Relaxed structures from a DFT study of these cases:
- HfI4 adsorbed on hydroxylated monoclinic ZrO2(-111), with 4.5 bridging OH per nm²
- the reaction HfI4 → HfI3* + I* on hydroxylated monoclinic ZrO2(-111), with 4.5 bridging OH per nm²
- the reaction O-H* + HfI4 → O-HfI3* + HI on hydroxylated monoclinic ZrO2(-111), with 4.5 bridging OH per nm²

They can include metastable forms and reference structures, such as a clean host or a free molecule. Learned potentials proposed many of the starting structures, and made any amorphous part.

A slab (H12O78Zr36), relaxed in r2SCAN+rVV10 with the first 45 atoms held:
126
Lattice="11.9703 0 0 -4.9808 11.1149 0 0 0 30" pbc="T T F"
H 0.136 2.003 6.001
H 6.455 5.707 6.001
H 0.808 9.414 6
H 7.439 2.711 6.131
H 1.79 6.416 6.131
H -3.862 10.115 6.135
O -0.314 2.757 6.399
O 6.005 6.461 6.4
O 0.357 10.167 6.4
O 7.946 3.331 6.665
O 2.297 7.037 6.664
O -3.355 10.739 6.665
O 10.665 0.424 7.316
O 5.014 4.129 7.315
O -0.636 7.834 7.316
O 4.149 0.677 7.63
O 8.146 0.699 7.563
Zr 9.684 2.355 7.648
O -1.501 4.382 7.631
O 2.496 4.404 7.561
Zr 4.033 6.059 7.648
O -3.155 8.109 7.562
O 4.819 8.087 7.63
Zr -1.617 9.764 7.648
Zr 3.741 2.632 8.046
Zr -1.91 6.337 8.046
Zr 4.411 10.042 8.046
Zr 6.226 0.108 8.101
Zr 0.575 3.813 8.1
Zr 6.894 7.518 8.101
O 1.751 2.014 8.175
O 8.07 5.719 8.178
O 2.42 9.424 8.178
Zr 0.501 0.4 8.405
Zr 6.821 4.106 8.405
Zr 1.17 7.811 8.405
O 5.89 2.14 8.743
O 0.24 5.845 8.743
O 6.559 9.55 8.743
O -0.659 2.231 9.026
O 5.661 5.936 9.027
O 0.01 9.641 9.027
O 8.57 3.07 9.241
O 2.919 6.775 9.241
O -2.731 10.48 9.241
O 3.804 3.045 9.969
O -1.855 6.727 9.996
O 4.476 10.43 9.991
O 6.682 0.191 10.306
O 1.032 3.907 10.303
O 7.357 7.605 10.333
O 0.238 0.305 10.541
O 6.564 4.029 10.545
O 0.918 7.737 10.546
Zr 5.557 2.031 10.833
Zr -0.093 5.747 10.844
Zr 6.228 9.437 10.861
O 4.239 0.453 10.976
O -1.403 4.177 10.994
O 4.916 7.877 11.009
Zr -0.279 2.332 11.123
Zr 6.054 6.039 11.214
Zr 0.381 9.754 11.165
Zr 8.613 3.589 11.271
Zr 2.975 7.275 11.261
Zr -2.678 10.954 11.254
O 9.759 1.741 11.446
O -1.559 9.13 11.438
O 4.104 5.435 11.462
Zr 8.432 0.172 11.571
Zr 2.767 3.871 11.56
Zr -2.89 7.547 11.622
O 1.774 1.871 11.854
O 8.113 5.591 11.917
O 2.449 9.31 11.893
O 7.311 1.986 12.062
O 1.658 5.72 12.103
O -4.003 9.397 12.135
O 4.442 2.794 12.394
O -1.098 6.589 12.46
O 5.21 10.319 12.469
O -0.168 2.89 13.139
O 6.134 6.647 13.21
O 0.454 10.293 13.193
O 9.039 3.666 13.395
O 3.362 7.413 13.395
O -2.321 11.072 13.389
O 8.135 0.134 13.694
O 2.461 3.775 13.676
O -3.198 7.442 13.747
O 6.492 3.924 13.759
Zr 1.577 1.779 13.996
Zr 2.196 9.236 14.025
Zr 7.835 5.435 14.149
O 0.236 0.245 14.248
Zr 7.699 2.166 14.255
Zr 4.596 3.304 14.303
Zr 2.166 5.83 14.313
O 0.958 7.631 14.27
Zr -3.562 9.5 14.335
Zr -1.035 6.99 14.393
Zr 5.239 10.779 14.404
Zr -1.216 3.588 14.66
O 5.829 1.573 14.83
O 0.262 5.225 14.847
O 4.208 5.246 14.793
Zr 4.999 7.329 14.767
O -1.459 8.957 14.795
O 6.472 8.986 14.845
Zr -0.693 10.97 14.778
O 9.727 1.703 15.033
O 3.334 1.773 15.093
O -2.229 5.425 15.118
O 3.983 9.263 15.118
O 0.447 2.593 15.727
O 7.772 3.683 15.819
O 6.662 6.31 15.77
O 1.061 10.044 15.76
O 3.046 6.894 16.024
O -2.684 10.58 16.013
H 0.97 3.237 16.216
H 1.572 10.673 16.28
H 1.836 0.211 16.414
H 6.508 5.599 16.402
H 2.589 7.642 16.425
H 8.397 3.682 16.549

A slab (H11HfI3O78Zr36), relaxed in r2SCAN+rVV10 with the first 45 atoms held:
129
Lattice="11.9703 0 0 -4.9808 11.1149 0 0 0 30" pbc="T T F"
H 0.136 2.003 6.001
H 6.455 5.707 6.001
H 0.808 9.414 6
H 7.439 2.711 6.131
H 1.79 6.416 6.131
H -3.862 10.115 6.135
O -0.314 2.757 6.399
O 6.005 6.461 6.4
O 0.357 10.167 6.4
O 7.946 3.331 6.665
O 2.297 7.037 6.664
O -3.355 10.739 6.665
O 10.665 0.424 7.316
O 5.014 4.129 7.315
O -0.636 7.834 7.316
O 4.149 0.677 7.63
O 8.146 0.699 7.563
Zr 9.684 2.355 7.648
O -1.501 4.382 7.631
O 2.496 4.404 7.561
Zr 4.033 6.059 7.648
O -3.155 8.109 7.562
O 4.819 8.087 7.63
Zr -1.617 9.764 7.648
Zr 3.741 2.632 8.046
Zr -1.91 6.337 8.046
Zr 4.411 10.042 8.046
Zr 6.226 0.108 8.101
Zr 0.575 3.813 8.1
Zr 6.894 7.518 8.101
O 1.751 2.014 8.175
O 8.07 5.719 8.178
O 2.42 9.424 8.178
Zr 0.501 0.4 8.405
Zr 6.821 4.106 8.405
Zr 1.17 7.811 8.405
O 5.89 2.14 8.743
O 0.24 5.845 8.743
O 6.559 9.55 8.743
O -0.659 2.231 9.026
O 5.661 5.936 9.027
O 0.01 9.641 9.027
O 8.57 3.07 9.241
O 2.919 6.775 9.241
O -2.731 10.48 9.241
O 3.796 3.018 10.01
O -1.84 6.715 9.988
O 4.471 10.459 9.968
O 6.676 0.205 10.312
O 1.057 3.897 10.345
O 7.343 7.599 10.292
O 0.244 0.325 10.545
O 6.566 4.034 10.538
O 0.912 7.719 10.547
Zr 6.215 9.435 10.832
Zr 5.546 2.055 10.86
Zr -0.074 5.725 10.86
O 4.246 0.47 11.01
O -1.39 4.173 10.985
O 4.894 7.87 10.972
Zr 0.384 9.751 11.134
Zr -0.255 2.336 11.217
Zr 8.635 3.591 11.236
Zr 6.025 6.048 11.164
Zr 2.965 7.257 11.268
Zr -2.693 10.984 11.258
O 4.085 5.433 11.442
O -1.547 9.139 11.429
Zr 8.42 0.167 11.549
O 9.759 1.74 11.466
Zr -2.876 7.57 11.553
Zr 2.783 3.832 11.662
O 1.818 1.866 11.93
O 8.091 5.609 11.872
O 2.413 9.304 11.893
O 7.328 2.029 12.088
O -4.014 9.375 12.05
O 1.652 5.687 12.158
O 5.104 10.209 12.398
O 4.592 2.896 12.502
O -1.098 6.606 12.462
O -0.139 2.951 13.194
O 6.12 6.632 13.172
O 0.445 10.293 13.19
O 9.069 3.766 13.358
O 3.299 7.387 13.396
O -2.319 10.982 13.358
O 8.108 0.106 13.673
O -3.182 7.518 13.661
O 0.158 0.205 13.784
O 2.469 3.718 13.792
Zr 7.843 5.554 14.027
Zr 2.201 9.232 14.049
Zr 1.545 1.7 14.142
Zr 7.953 2.174 14.213
O 6.636 3.906 14.172
Zr -3.683 9.521 14.24
Zr 2.111 5.807 14.343
O 0.905 7.668 14.342
Zr 5.234 10.726 14.309
Zr -1.08 7.026 14.398
Zr 4.656 3.334 14.475
O 9.916 1.595 14.668
O 4.197 5.271 14.709
Zr -0.745 10.789 14.692
Zr -1.265 3.65 14.758
O 0.172 5.271 14.837
Zr 4.955 7.302 14.76
O 6.439 8.968 14.791
O 3.54 1.635 14.986
O -1.644 9.007 15.035
O -2.32 5.55 15.108
O 3.973 9.198 15.076
O 6.166 1.587 15.173
O 0.388 2.588 15.749
O 6.668 6.322 15.72
O 1.144 10.191 15.758
O -3.399 11.055 15.754
O 8.783 3.191 15.97
O 3.046 6.85 16.023
H 6.448 5.642 16.376
H 0.248 1.953 16.46
H 8.314 3.856 16.487
H 2.614 7.574 16.49
H -2.895 11.024 16.578
Hf 6.331 0.652 16.89
I 5.49 3.429 17.712
I 8.8 0.217 17.963
I -0.898 10.863 18.275
